Relaxed surfaces of K8O18Sc9N18Zr18 (P3m1)

Miller indices refer to the conventional cell with roughly a = 9.6 Å, c = 11.7 Å. A slab's termination, or an adsorbate's site, needn't be the most stable one. Unless it was free, the lattice is the bulk crystal's, which may come from another functional.

A (0001) slab (8 K, 18 N, 18 O, 9 Sc and 18 Zr atoms), relaxed in r2SCAN with the first 27 atoms held:
71
Lattice="9.6502 0 0 -4.8251 8.3573 0 0 0 25.0796" pbc="T T F"
Sc 1.594 0.92 10.786
Sc 4.825 0.925 10.797
Sc 8.056 0.92 10.786
Sc 0 3.714 10.81
Sc 3.214 3.716 10.797
Sc 6.436 3.716 10.797
Sc -1.609 6.5 10.81
Sc 1.609 6.5 10.81
Sc 4.825 6.516 10.786
N 0 0 12.092
N 3.221 0.002 12.097
N 6.429 0.002 12.097
N 1.612 2.789 12.097
N 4.825 2.786 12.09
N 8.038 2.789 12.097
N 0 5.572 12.099
N 3.216 5.567 12.097
N 6.434 5.567 12.097
Zr 0 1.857 13.48
Zr 3.217 1.857 13.477
Zr 6.434 1.857 13.477
Zr -1.611 4.641 13.48
Zr 1.611 4.641 13.48
Zr 4.825 4.643 13.477
Zr -3.217 7.429 13.48
Zr 0 7.432 13.48
Zr 3.217 7.429 13.48
K -1.529 2.651 7.845
K 1.529 2.651 7.845
K 4.825 2.786 7.848
K 0 5.572 7.85
K -3.294 5.708 7.845
K 3.294 5.708 7.845
K -1.765 8.356 7.845
K 1.765 8.356 7.845
O -1.615 4.639 9.643
O 1.615 4.639 9.643
O 0 7.436 9.643
O 0 1.883 9.721
O 3.212 1.854 9.652
O 6.438 1.854 9.652
O 4.825 4.648 9.652
O -3.194 7.416 9.721
O 3.194 7.416 9.721
N 0 0 14.928
N 3.217 0 14.929
N 6.433 0 14.929
N -1.609 2.786 14.929
N 1.609 2.786 14.929
N 4.825 2.786 14.927
N -3.217 5.571 14.929
N 0 5.572 14.929
N 3.217 5.571 14.929
Zr 1.608 0.928 16.195
Zr 4.825 0.929 16.194
Zr 8.042 0.928 16.195
Zr 0 3.714 16.196
Zr 3.217 3.714 16.194
Zr 6.433 3.714 16.194
Zr -1.609 6.5 16.196
Zr 1.609 6.5 16.196
Zr 4.825 6.501 16.195
O 0 1.857 17.177
O 3.216 1.857 17.176
O 6.434 1.857 17.176
O -1.608 4.643 17.176
O 1.608 4.643 17.176
O 4.825 4.643 17.176
O -3.217 7.429 17.177
O 0 7.429 17.176
O 3.217 7.429 17.177

A (0001) slab (8 K, 18 N, 18 O, 9 Sc and 18 Zr atoms), relaxed in r2SCAN with the first 45 atoms held:
71
Lattice="9.6502 0 0 -4.8251 8.3573 0 0 0 25.0796" pbc="T T F"
O 0 1.857 6.652
O 3.216 1.857 6.654
O 6.434 1.857 6.654
O -1.608 4.643 6.653
O 1.608 4.643 6.653
O 4.825 4.643 6.654
O -3.217 7.429 6.652
O 0 7.429 6.653
O 3.217 7.429 6.652
Zr 1.608 0.928 7.635
Zr 4.825 0.929 7.635
Zr 8.042 0.928 7.635
Zr 0 3.714 7.634
Zr 3.217 3.714 7.635
Zr 6.433 3.714 7.635
Zr -1.609 6.5 7.634
Zr 1.609 6.5 7.634
Zr 4.825 6.501 7.635
N 0 0 8.902
N 3.217 0 8.901
N 6.433 0 8.901
N -1.609 2.786 8.901
N 1.609 2.786 8.901
N 4.825 2.786 8.902
N -3.217 5.571 8.901
N 0 5.572 8.9
N 3.217 5.571 8.901
Zr 0 1.857 10.349
Zr -1.611 4.641 10.349
Zr 1.611 4.641 10.349
Zr -3.217 7.429 10.349
Zr 0 7.432 10.349
Zr 3.217 7.429 10.349
Zr 3.217 1.857 10.352
Zr 6.434 1.857 10.352
Zr 4.825 4.643 10.352
N 0 0 11.737
N 3.221 0.002 11.733
N 6.429 0.002 11.733
N 1.612 2.789 11.733
N 4.825 2.786 11.74
N 8.038 2.789 11.733
N 0 5.572 11.731
N 3.216 5.567 11.733
N 6.434 5.567 11.733
Sc 1.591 0.919 12.996
Sc 4.825 0.923 12.99
Sc 8.059 0.919 12.996
Sc 0 3.713 12.974
Sc 3.212 3.717 12.99
Sc 6.438 3.717 12.99
Sc -1.61 6.501 12.974
Sc 1.61 6.501 12.974
Sc 4.825 6.52 12.996
O 0 1.882 14.074
O 3.212 1.855 14.145
O 6.438 1.855 14.145
O 4.825 4.648 14.145
O -3.195 7.416 14.074
O 3.195 7.416 14.074
O -1.616 4.639 14.157
O 1.616 4.639 14.157
O 0 7.437 14.157
K -1.53 2.658 15.93
K 1.53 2.658 15.93
K 4.825 2.786 15.932
K 0 5.572 15.925
K -3.288 5.703 15.93
K 3.288 5.703 15.93
K -1.758 8.354 15.93
K 1.758 8.354 15.93

A (0001) slab with CO added as an adsorbate (1 C, 8 K, 18 N, 19 O, 9 Sc and 18 Zr atoms), relaxed in r2SCAN with the first 45 atoms held:
73
Lattice="9.6502 0 0 -4.8251 8.3573 0 0 0 25.0796" pbc="T T F"
O 0 1.857 6.652
O 3.216 1.857 6.654
O 6.434 1.857 6.654
O -1.608 4.643 6.653
O 1.608 4.643 6.653
O 4.825 4.643 6.654
O -3.217 7.429 6.652
O 0 7.429 6.653
O 3.217 7.429 6.652
Zr 1.608 0.928 7.635
Zr 4.825 0.929 7.635
Zr 8.042 0.928 7.635
Zr 0 3.714 7.634
Zr 3.217 3.714 7.635
Zr 6.433 3.714 7.635
Zr -1.609 6.5 7.634
Zr 1.609 6.5 7.634
Zr 4.825 6.501 7.635
N 0 0 8.902
N 3.217 0 8.901
N 6.433 0 8.901
N -1.609 2.786 8.901
N 1.609 2.786 8.901
N 4.825 2.786 8.902
N -3.217 5.571 8.901
N 0 5.572 8.9
N 3.217 5.571 8.901
Zr 0 1.857 10.349
Zr -1.611 4.641 10.349
Zr 1.611 4.641 10.349
Zr -3.217 7.429 10.349
Zr 0 7.432 10.349
Zr 3.217 7.429 10.349
Zr 3.217 1.857 10.352
Zr 6.434 1.857 10.352
Zr 4.825 4.643 10.352
N 0 0 11.737
N 3.221 0.002 11.733
N 6.429 0.002 11.733
N 1.612 2.789 11.733
N 4.825 2.786 11.74
N 8.038 2.789 11.733
N 0 5.572 11.731
N 3.216 5.567 11.733
N 6.434 5.567 11.733
Sc 1.59 0.92 13.008
Sc 4.819 0.921 13.005
Sc 8.058 0.919 13.008
Sc 0 3.713 12.983
Sc 3.212 3.722 13.005
Sc 6.441 3.71 12.997
Sc -1.609 6.504 12.984
Sc 1.612 6.502 12.986
Sc 4.827 6.518 13.004
O 0.009 1.885 14.061
O 3.206 1.852 14.145
O 6.435 1.859 14.141
O -1.601 4.629 14.149
O 4.826 4.647 14.146
O 1.623 4.654 14.148
O -3.198 7.4 14.067
O -0.013 7.438 14.149
O 3.188 7.421 14.065
K 1.537 2.727 15.949
K 4.807 2.774 15.928
K -3.22 5.616 15.923
K 0.021 5.586 15.918
K 2.903 0.007 16.017
K 6.534 0.007 15.95
K -1.49 2.579 15.992
K 3.387 5.827 16.009
C -0.131 0.275 17.055
O 5.241 7.59 17.224

A (0001) slab with CO added as an adsorbate (1 C, 8 K, 18 N, 19 O, 9 Sc and 18 Zr atoms), relaxed in r2SCAN with the first 45 atoms held:
73
Lattice="9.6502 0 0 -4.8251 8.3573 0 0 0 25.0796" pbc="T T F"
O 0 1.857 6.652
O 3.216 1.857 6.654
O 6.434 1.857 6.654
O -1.608 4.643 6.653
O 1.608 4.643 6.653
O 4.825 4.643 6.654
O -3.217 7.429 6.652
O 0 7.429 6.653
O 3.217 7.429 6.652
Zr 1.608 0.928 7.635
Zr 4.825 0.929 7.635
Zr 8.042 0.928 7.635
Zr 0 3.714 7.634
Zr 3.217 3.714 7.635
Zr 6.433 3.714 7.635
Zr -1.609 6.5 7.634
Zr 1.609 6.5 7.634
Zr 4.825 6.501 7.635
N 0 0 8.902
N 3.217 0 8.901
N 6.433 0 8.901
N -1.609 2.786 8.901
N 1.609 2.786 8.901
N 4.825 2.786 8.902
N -3.217 5.571 8.901
N 0 5.572 8.9
N 3.217 5.571 8.901
Zr 0 1.857 10.349
Zr -1.611 4.641 10.349
Zr 1.611 4.641 10.349
Zr -3.217 7.429 10.349
Zr 0 7.432 10.349
Zr 3.217 7.429 10.349
Zr 3.217 1.857 10.352
Zr 6.434 1.857 10.352
Zr 4.825 4.643 10.352
N 0 0 11.737
N 3.221 0.002 11.733
N 6.429 0.002 11.733
N 1.612 2.789 11.733
N 4.825 2.786 11.74
N 8.038 2.789 11.733
N 0 5.572 11.731
N 3.216 5.567 11.733
N 6.434 5.567 11.733
Sc 1.592 0.919 12.998
Sc 4.825 0.924 12.994
Sc 8.059 0.919 12.996
Sc 0.001 3.713 12.973
Sc 3.212 3.716 12.994
Sc 6.437 3.716 12.987
Sc -1.609 6.501 12.973
Sc 1.609 6.501 12.977
Sc 4.825 6.52 12.996
O 0 1.883 14.071
O 3.213 1.855 14.148
O 6.437 1.857 14.143
O 4.827 4.647 14.143
O -3.194 7.415 14.071
O 3.195 7.416 14.07
O -1.616 4.639 14.151
O 1.614 4.639 14.157
O 0 7.436 14.157
K 6.593 0.001 15.934
K -1.536 2.679 15.919
K 1.522 2.657 15.938
K 4.837 2.792 15.945
K -0.012 5.564 15.929
K -3.273 5.688 15.919
K 3.297 5.709 15.934
K -1.763 8.347 15.938
C -1.831 4.514 18.259
O -1.837 4.511 19.409

A (0001) slab (8 K, 18 N, 18 O, 9 Sc and 18 Zr atoms), relaxed in HSE06+D4 with the first 45 atoms held:
71
Lattice="9.6502 0 0 -4.8251 8.3573 0 0 0 25.0796" pbc="T T F"
O 0 1.857 6.652
O 3.216 1.857 6.654
O 6.434 1.857 6.654
O -1.608 4.643 6.653
O 1.608 4.643 6.653
O 4.825 4.643 6.654
O -3.217 7.429 6.652
O 0 7.429 6.653
O 3.217 7.429 6.652
Zr 1.608 0.928 7.635
Zr 4.825 0.929 7.635
Zr 8.042 0.928 7.635
Zr 0 3.714 7.634
Zr 3.217 3.714 7.635
Zr 6.433 3.714 7.635
Zr -1.609 6.5 7.634
Zr 1.609 6.5 7.634
Zr 4.825 6.501 7.635
N 0 0 8.902
N 3.217 0 8.901
N 6.433 0 8.901
N -1.609 2.786 8.901
N 1.609 2.786 8.901
N 4.825 2.786 8.902
N -3.217 5.571 8.901
N 0 5.572 8.9
N 3.217 5.571 8.901
Zr 0 1.857 10.349
Zr -1.611 4.641 10.349
Zr 1.611 4.641 10.349
Zr -3.217 7.429 10.349
Zr 0 7.432 10.349
Zr 3.217 7.429 10.349
Zr 3.217 1.857 10.352
Zr 6.434 1.857 10.352
Zr 4.825 4.643 10.352
N 0 0 11.737
N 3.221 0.002 11.733
N 6.429 0.002 11.733
N 1.612 2.789 11.733
N 4.825 2.786 11.74
N 8.038 2.789 11.733
N 0 5.572 11.731
N 3.216 5.567 11.733
N 6.434 5.567 11.733
Sc 1.591 0.919 12.975
Sc 4.825 0.924 12.969
Sc 8.059 0.919 12.975
Sc 0 3.711 12.953
Sc 3.213 3.717 12.969
Sc 6.437 3.717 12.969
Sc -1.611 6.502 12.953
Sc 1.611 6.502 12.953
Sc 4.825 6.52 12.975
O 0 1.882 14.038
O -3.195 7.416 14.038
O 3.195 7.416 14.038
O 3.212 1.855 14.103
O 6.438 1.855 14.103
O -1.615 4.639 14.111
O 1.615 4.639 14.111
O 4.825 4.648 14.103
O 0 7.436 14.111
K -1.532 2.657 15.907
K 1.532 2.657 15.907
K 4.825 2.786 15.916
K 0 5.572 15.903
K -3.29 5.702 15.907
K 3.29 5.702 15.907
K -1.758 8.356 15.907
K 1.758 8.356 15.907

A (0001) slab with CO added as an adsorbate (1 C, 8 K, 18 N, 19 O, 9 Sc and 18 Zr atoms), relaxed in HSE06+D4 with the first 45 atoms held:
73
Lattice="9.6502 0 0 -4.8251 8.3573 0 0 0 25.0796" pbc="T T F"
O 0 1.857 6.652
O 3.216 1.857 6.654
O 6.434 1.857 6.654
O -1.608 4.643 6.653
O 1.608 4.643 6.653
O 4.825 4.643 6.654
O -3.217 7.429 6.652
O 0 7.429 6.653
O 3.217 7.429 6.652
Zr 1.608 0.928 7.635
Zr 4.825 0.929 7.635
Zr 8.042 0.928 7.635
Zr 0 3.714 7.634
Zr 3.217 3.714 7.635
Zr 6.433 3.714 7.635
Zr -1.609 6.5 7.634
Zr 1.609 6.5 7.634
Zr 4.825 6.501 7.635
N 0 0 8.902
N 3.217 0 8.901
N 6.433 0 8.901
N -1.609 2.786 8.901
N 1.609 2.786 8.901
N 4.825 2.786 8.902
N -3.217 5.571 8.901
N 0 5.572 8.9
N 3.217 5.571 8.901
Zr 0 1.857 10.349
Zr -1.611 4.641 10.349
Zr 1.611 4.641 10.349
Zr -3.217 7.429 10.349
Zr 0 7.432 10.349
Zr 3.217 7.429 10.349
Zr 3.217 1.857 10.352
Zr 6.434 1.857 10.352
Zr 4.825 4.643 10.352
N 0 0 11.737
N 3.221 0.002 11.733
N 6.429 0.002 11.733
N 1.612 2.789 11.733
N 4.825 2.786 11.74
N 8.038 2.789 11.733
N 0 5.572 11.731
N 3.216 5.567 11.733
N 6.434 5.567 11.733
Sc 1.59 0.918 12.98
Sc 4.819 0.924 12.967
Sc 8.059 0.917 12.975
Sc -0.001 3.71 12.954
Sc 3.213 3.722 12.97
Sc 6.441 3.715 12.97
Sc -1.611 6.502 12.953
Sc 1.612 6.5 12.952
Sc 4.827 6.521 12.978
O 0.006 1.883 14.04
O -3.198 7.41 14.036
O 3.187 7.424 14.041
O 3.215 1.854 14.108
O 6.437 1.854 14.115
O -1.608 4.627 14.116
O 1.622 4.651 14.118
O 4.824 4.652 14.112
O -0.011 7.434 14.121
K 3.003 0.001 15.93
K 8.152 2.576 15.925
K 1.565 2.704 15.893
K 4.821 2.797 15.886
K -0.001 5.557 15.875
K -3.241 5.658 15.894
K 3.338 5.776 15.926
K 1.675 8.345 15.868
C -4.479 8.341 17.145
O 8.833 0.017 17.254
